Relaxed structures from a DFT study of TaCl5 adsorbed on amorphous Al2O3 with 7.2 OH per nm²

They can include metastable forms and reference structures, such as a clean host or a free molecule. Learned potentials proposed many of the starting structures, and made any amorphous part.

A slab (Al36Cl5H14O61Ta), relaxed in r2SCAN+rVV10 with the first 52 atoms held:
117
Lattice="10.3634 0 0 -0.0736 10.699 0 0 0 33" pbc="T T F"
H 0.559 4.656 5
H 9.607 0.713 5.199
H 5.632 10.403 5.731
O 0.467 5.129 5.829
O 9.748 10.666 5.761
H 9.216 6.821 6.071
O 5.081 10.394 6.52
H 5.85 3.325 6.611
H 1.074 0.032 6.696
O 8.667 6.339 6.703
O 9.895 2.857 6.856
O 7.309 9.059 6.923
O 7.394 1.112 7.008
O 5.21 2.731 7.013
O 2.407 3.369 7.13
Al 9.449 4.684 7.081
Al 1.776 5.05 7.104
O 2.843 6.349 7.106
Al 8.641 10.293 7.097
O 1.708 0.529 7.281
Al 1.059 2.227 7.485
Al 5.694 1.061 7.626
O 7.882 4.029 7.639
O 9.609 8.793 7.656
Al 5.698 9.097 7.78
Al 8.473 2.212 7.85
Al 8.071 7.673 7.858
O 3.776 9.044 8.201
Al 3.864 3.176 8.336
O 0.419 4.942 8.326
O 9.387 0.712 8.424
Al 3.141 7.388 8.432
O 4.031 1.361 8.509
O 6.329 7.542 8.528
Al 2.936 10.63 8.5
O 5.972 10.427 8.972
Al 6.879 4.149 9.114
O 0.801 2.328 9.245
O 5.134 4.168 9.174
Al 10.305 8.272 9.16
O 1.593 7.613 9.329
O 9.011 7.104 9.36
O 7.605 2.534 9.503
O 2.728 4.054 9.619
Al 0.226 0.58 9.739
O 4.096 6.629 9.674
Al 0.954 4.024 9.782
O 1.936 10.629 9.955
O 7.274 5.504 10.122
Al 5.875 6.843 10.183
O 9.971 9.604 10.252
Al 4.009 4.947 10.604
Al 5.896 10.128 10.641
Al 8.891 5.943 10.698
O 10.032 4.542 10.937
Al 8.04 1.812 11.088
Al 1.993 7.272 11.073
O 9.761 1.315 11.239
O 6.37 8.45 11.191
O 4.396 10.552 11.486
O 6.897 0.564 11.574
O 2.465 5.639 11.569
O 5.23 5.965 11.618
O 0.27 7.405 11.658
Al 2.559 10.403 11.685
O 4.508 3.563 11.765
Al 10.108 9.116 11.899
O 2.737 8.534 12.048
O 2.292 1.474 12.234
O 7.672 3.146 12.176
O 8.584 5.922 12.51
O 0.893 10.215 12.549
Al 0.407 1.177 12.786
Al 3.532 2.52 12.798
Al 6.028 3.351 12.767
Al 9.566 4.333 12.774
Al 7.07 8.501 12.87
O 8.819 8.601 12.943
Al 5.355 0.22 13.042
O 0.235 2.919 13.306
Al 2.228 5.447 13.306
Al 5.118 6.152 13.323
O 5.103 1.909 13.475
O 0.512 5.457 13.513
Al 9.944 7.018 13.463
H 1.023 3.246 13.771
O 2.799 3.824 13.83
O 6.478 7.149 13.804
O 6.619 9.979 13.781
O 9.314 0.948 13.936
O 6.028 4.72 13.908
O 3.484 6.59 13.859
Al 2.85 8.364 13.942
O 3.869 10.009 13.862
Al 7.615 5.65 14.124
O 0.987 7.997 14.166
O 8.594 4.13 14.357
Al 8.016 10.62 14.7
H 2.747 3.745 14.83
H 3.764 10.205 14.813
Al 9.014 2.5 14.884
O 8.847 6.739 14.936
H 0.849 8.317 15.069
Cl 1.969 1.168 15.223
O 7.536 1.515 15.436
H 8.593 7.59 15.364
O 3.027 8.633 15.669
O 8.5 9.36 15.772
H 6.939 1.681 16.169
O 10.025 2.589 16.295
H 2.942 7.95 16.332
H 9.017 9.602 16.55
Cl 2.179 4.301 16.625
Ta 1.098 2.189 17.374
Cl 0.24 0.086 17.974
Cl 3.243 1.571 18.167
Cl 0.406 3.237 19.281

A slab (Al36Cl5H14O61Ta), relaxed in r2SCAN+rVV10 with the first 52 atoms held:
117
Lattice="10.3634 0 0 -0.0736 10.699 0 0 0 33" pbc="T T F"
H 0.559 4.656 5
H 9.607 0.713 5.199
H 5.632 10.403 5.731
O 0.467 5.129 5.829
O 9.748 10.666 5.761
H 9.216 6.821 6.071
O 5.081 10.394 6.52
H 5.85 3.325 6.611
H 1.074 0.032 6.696
O 8.667 6.339 6.703
O 9.895 2.857 6.856
O 7.309 9.059 6.923
O 7.394 1.112 7.008
O 5.21 2.731 7.013
O 2.407 3.369 7.13
Al 9.449 4.684 7.081
Al 1.776 5.05 7.104
O 2.843 6.349 7.106
Al 8.641 10.293 7.097
O 1.708 0.529 7.281
Al 1.059 2.227 7.485
Al 5.694 1.061 7.626
O 7.882 4.029 7.639
O 9.609 8.793 7.656
Al 5.698 9.097 7.78
Al 8.473 2.212 7.85
Al 8.071 7.673 7.858
O 3.776 9.044 8.201
Al 3.864 3.176 8.336
O 0.419 4.942 8.326
O 9.387 0.712 8.424
Al 3.141 7.388 8.432
O 4.031 1.361 8.509
O 6.329 7.542 8.528
Al 2.936 10.63 8.5
O 5.972 10.427 8.972
Al 6.879 4.149 9.114
O 0.801 2.328 9.245
O 5.134 4.168 9.174
Al 10.305 8.272 9.16
O 1.593 7.613 9.329
O 9.011 7.104 9.36
O 7.605 2.534 9.503
O 2.728 4.054 9.619
Al 0.226 0.58 9.739
O 4.096 6.629 9.674
Al 0.954 4.024 9.782
O 1.936 10.629 9.955
O 7.274 5.504 10.122
Al 5.875 6.843 10.183
O 9.971 9.604 10.252
Al 4.009 4.947 10.604
Al 5.878 10.121 10.639
Al 8.893 5.933 10.703
O 10.066 4.557 10.957
Al 8.013 1.808 11.091
Al 1.992 7.282 11.08
O 9.733 1.306 11.215
O 6.364 8.451 11.191
O 4.383 10.554 11.495
O 6.882 0.544 11.578
O 2.471 5.655 11.562
O 5.235 5.97 11.617
O 0.283 7.436 11.677
Al 2.549 10.398 11.687
O 4.495 3.592 11.797
Al 10.102 9.141 11.903
O 2.752 8.534 12.063
O 7.615 3.093 12.204
O 2.289 1.454 12.27
O 8.623 5.935 12.51
O 0.896 10.237 12.53
Al 0.396 1.222 12.733
Al 3.51 2.535 12.789
Al 6.008 3.346 12.8
Al 9.699 4.365 12.824
Al 7.071 8.521 12.867
Al 5.356 0.229 13.041
O 8.82 8.621 12.956
Al 2.252 5.413 13.295
Al 5.134 6.157 13.319
O 0.156 2.881 13.37
O 5.068 1.911 13.492
Al 9.957 7.06 13.47
O 0.552 5.524 13.561
O 2.607 3.735 13.764
O 6.491 7.158 13.792
O 6.621 9.995 13.792
H 1.7 3.349 13.936
O 6.033 4.731 13.92
O 3.495 6.559 13.869
Al 2.859 8.35 13.943
O 3.884 10 13.892
O 9.43 0.817 13.98
Al 7.636 5.657 14.092
O 0.994 8.055 14.186
O 8.621 4.177 14.359
Al 9.164 2.503 14.668
Al 8.034 10.616 14.709
O 8.851 6.76 14.943
H 3.863 10.118 14.859
H 0.857 8.374 15.088
O 7.651 1.578 15.344
H 8.566 7.609 15.355
Cl 2.043 1.167 15.622
O 3.07 8.588 15.683
O 8.393 9.337 15.817
H 7 1.867 15.986
O 10.043 2.912 16.232
H 9.926 3.872 16.303
H 3.044 7.858 16.3
H 8.901 9.552 16.604
Cl 2.275 4.268 16.91
Ta 1.185 2.284 17.551
Cl 10.213 0.392 17.956
Cl 2.922 1.577 18.858
Cl 0.06 3.435 19.212

A slab (Al36Cl5H14O61Ta), relaxed in r2SCAN+rVV10 with the first 52 atoms held:
117
Lattice="10.3634 0 0 -0.0736 10.699 0 0 0 33" pbc="T T F"
H 0.559 4.656 5
H 9.607 0.713 5.199
H 5.632 10.403 5.731
O 0.467 5.129 5.829
O 9.748 10.666 5.761
H 9.216 6.821 6.071
O 5.081 10.394 6.52
H 5.85 3.325 6.611
H 1.074 0.032 6.696
O 8.667 6.339 6.703
O 9.895 2.857 6.856
O 7.309 9.059 6.923
O 7.394 1.112 7.008
O 5.21 2.731 7.013
O 2.407 3.369 7.13
Al 9.449 4.684 7.081
Al 1.776 5.05 7.104
O 2.843 6.349 7.106
Al 8.641 10.293 7.097
O 1.708 0.529 7.281
Al 1.059 2.227 7.485
Al 5.694 1.061 7.626
O 7.882 4.029 7.639
O 9.609 8.793 7.656
Al 5.698 9.097 7.78
Al 8.473 2.212 7.85
Al 8.071 7.673 7.858
O 3.776 9.044 8.201
Al 3.864 3.176 8.336
O 0.419 4.942 8.326
O 9.387 0.712 8.424
Al 3.141 7.388 8.432
O 4.031 1.361 8.509
O 6.329 7.542 8.528
Al 2.936 10.63 8.5
O 5.972 10.427 8.972
Al 6.879 4.149 9.114
O 0.801 2.328 9.245
O 5.134 4.168 9.174
Al 10.305 8.272 9.16
O 1.593 7.613 9.329
O 9.011 7.104 9.36
O 7.605 2.534 9.503
O 2.728 4.054 9.619
Al 0.226 0.58 9.739
O 4.096 6.629 9.674
Al 0.954 4.024 9.782
O 1.936 10.629 9.955
O 7.274 5.504 10.122
Al 5.875 6.843 10.183
O 9.971 9.604 10.252
Al 4.009 4.947 10.604
Al 5.882 10.113 10.638
Al 8.889 5.929 10.701
O 10.063 4.553 10.955
Al 8.011 1.817 11.093
Al 1.997 7.272 11.081
O 9.74 1.321 11.22
O 6.377 8.449 11.196
O 4.385 10.533 11.5
O 6.875 0.552 11.574
O 2.491 5.661 11.58
O 5.236 5.975 11.618
O 0.292 7.438 11.679
Al 2.549 10.418 11.681
O 4.511 3.571 11.775
Al 10.098 9.134 11.895
O 2.738 8.548 12.056
O 7.617 3.121 12.175
O 2.317 1.428 12.336
O 8.626 5.934 12.508
O 0.878 10.232 12.539
Al 0.387 1.211 12.739
Al 3.497 2.59 12.85
Al 6.008 3.336 12.79
Al 9.695 4.372 12.82
Al 7.081 8.514 12.88
Al 5.384 0.24 13.018
O 8.831 8.612 12.955
O 0.326 2.929 13.328
Al 2.281 5.362 13.323
Al 5.146 6.145 13.319
O 5.072 1.902 13.494
O 0.564 5.527 13.543
Al 9.977 7.055 13.464
H 1.253 3.254 13.663
O 2.654 3.757 13.815
O 6.497 7.153 13.807
O 6.643 10.001 13.783
O 6.054 4.724 13.917
O 3.511 6.595 13.887
Al 2.857 8.352 13.892
O 3.949 9.894 13.928
O 9.379 0.958 13.952
Al 7.655 5.641 14.096
O 1.034 8.052 14.222
O 8.654 4.144 14.329
Al 8.038 10.665 14.7
Al 9.113 2.53 14.915
O 8.871 6.754 14.934
H 4.063 10.122 14.867
H 0.836 8.242 15.152
H 8.589 7.601 15.348
O 7.572 1.563 15.396
O 3.11 8.355 15.792
O 8.477 9.387 15.774
Cl 1.715 0.216 15.883
H 6.979 1.721 16.133
H 3.493 7.512 16.065
O 10.035 2.561 16.349
H 9.076 9.538 16.51
H 0.193 3.315 16.616
Cl 4.799 0 16.98
Ta 2.689 9.55 17.468
Cl 0.675 8.326 17.658
Cl 3.86 7.888 18.593
Cl 2.327 0.141 19.292

A slab (Al36H14O61), relaxed in r2SCAN+rVV10 with the first 52 atoms held:
111
Lattice="10.3634 0 0 -0.0736 10.699 0 0 0 29" pbc="T T F"
H 0.559 4.656 5
H 9.607 0.713 5.199
H 5.632 10.403 5.731
O 0.467 5.129 5.829
O 9.748 10.666 5.761
H 9.216 6.821 6.071
O 5.081 10.394 6.52
H 5.85 3.325 6.611
H 1.074 0.032 6.696
O 8.667 6.339 6.703
O 9.895 2.857 6.856
O 7.309 9.059 6.923
O 7.394 1.112 7.008
O 5.21 2.731 7.013
O 2.407 3.369 7.13
Al 9.449 4.684 7.081
Al 1.776 5.05 7.104
O 2.843 6.349 7.106
Al 8.641 10.293 7.097
O 1.708 0.529 7.281
Al 1.059 2.227 7.485
Al 5.694 1.061 7.626
O 7.882 4.029 7.639
O 9.609 8.793 7.656
Al 8.473 2.212 7.85
Al 5.698 9.097 7.78
Al 8.071 7.673 7.858
O 3.776 9.044 8.201
Al 3.864 3.176 8.336
O 0.419 4.942 8.326
O 9.387 0.712 8.424
Al 3.141 7.388 8.432
O 4.031 1.361 8.509
O 6.329 7.542 8.528
Al 2.936 10.63 8.5
O 5.972 10.427 8.972
Al 6.879 4.149 9.114
O 0.801 2.328 9.245
O 5.134 4.168 9.174
Al 10.305 8.272 9.16
O 1.593 7.613 9.329
O 9.011 7.104 9.36
O 7.605 2.534 9.503
O 2.728 4.054 9.619
Al 0.226 0.58 9.739
O 4.096 6.629 9.674
Al 0.954 4.024 9.782
O 1.936 10.629 9.955
O 7.274 5.504 10.122
Al 5.875 6.843 10.183
O 9.971 9.604 10.252
Al 4.009 4.947 10.604
Al 5.878 10.121 10.641
Al 8.894 5.928 10.705
O 10.07 4.555 10.959
Al 8.005 1.817 11.093
Al 1.992 7.278 11.08
O 9.727 1.316 11.2
O 6.366 8.452 11.194
O 4.38 10.546 11.499
O 6.87 0.554 11.584
O 2.478 5.652 11.566
O 5.235 5.975 11.619
O 0.283 7.436 11.672
Al 2.546 10.401 11.686
O 4.49 3.604 11.811
Al 10.099 9.139 11.902
O 2.749 8.532 12.066
O 7.602 3.119 12.177
O 2.298 1.444 12.296
O 8.628 5.93 12.514
O 0.889 10.241 12.525
Al 0.371 1.227 12.716
Al 3.503 2.55 12.797
Al 6.011 3.341 12.812
Al 9.706 4.349 12.834
Al 7.072 8.514 12.871
Al 5.357 0.233 13.039
O 8.82 8.613 12.955
Al 2.26 5.396 13.297
Al 5.145 6.152 13.322
O 0.223 2.89 13.365
O 5.055 1.912 13.497
Al 9.957 7.052 13.458
O 0.562 5.527 13.555
H 1.613 3.338 13.83
O 2.577 3.714 13.804
O 6.5 7.151 13.803
O 6.616 9.987 13.792
O 9.408 0.844 13.93
O 6.039 4.726 13.934
O 3.501 6.552 13.883
Al 2.854 8.346 13.934
O 3.882 10.002 13.905
Al 7.656 5.632 14.101
O 0.994 8.055 14.177
O 8.651 4.157 14.355
Al 8.025 10.663 14.684
Al 9.241 2.509 14.779
O 8.861 6.761 14.945
H 3.901 10.068 14.877
H 0.856 8.348 15.086
O 7.602 1.602 15.295
H 8.565 7.605 15.347
O 3.036 8.6 15.689
O 8.415 9.42 15.834
H 7.064 1.844 16.048
O 10.131 2.429 16.256
H 3.097 7.854 16.283
H 0.139 3.222 16.638
H 8.956 9.656 16.59
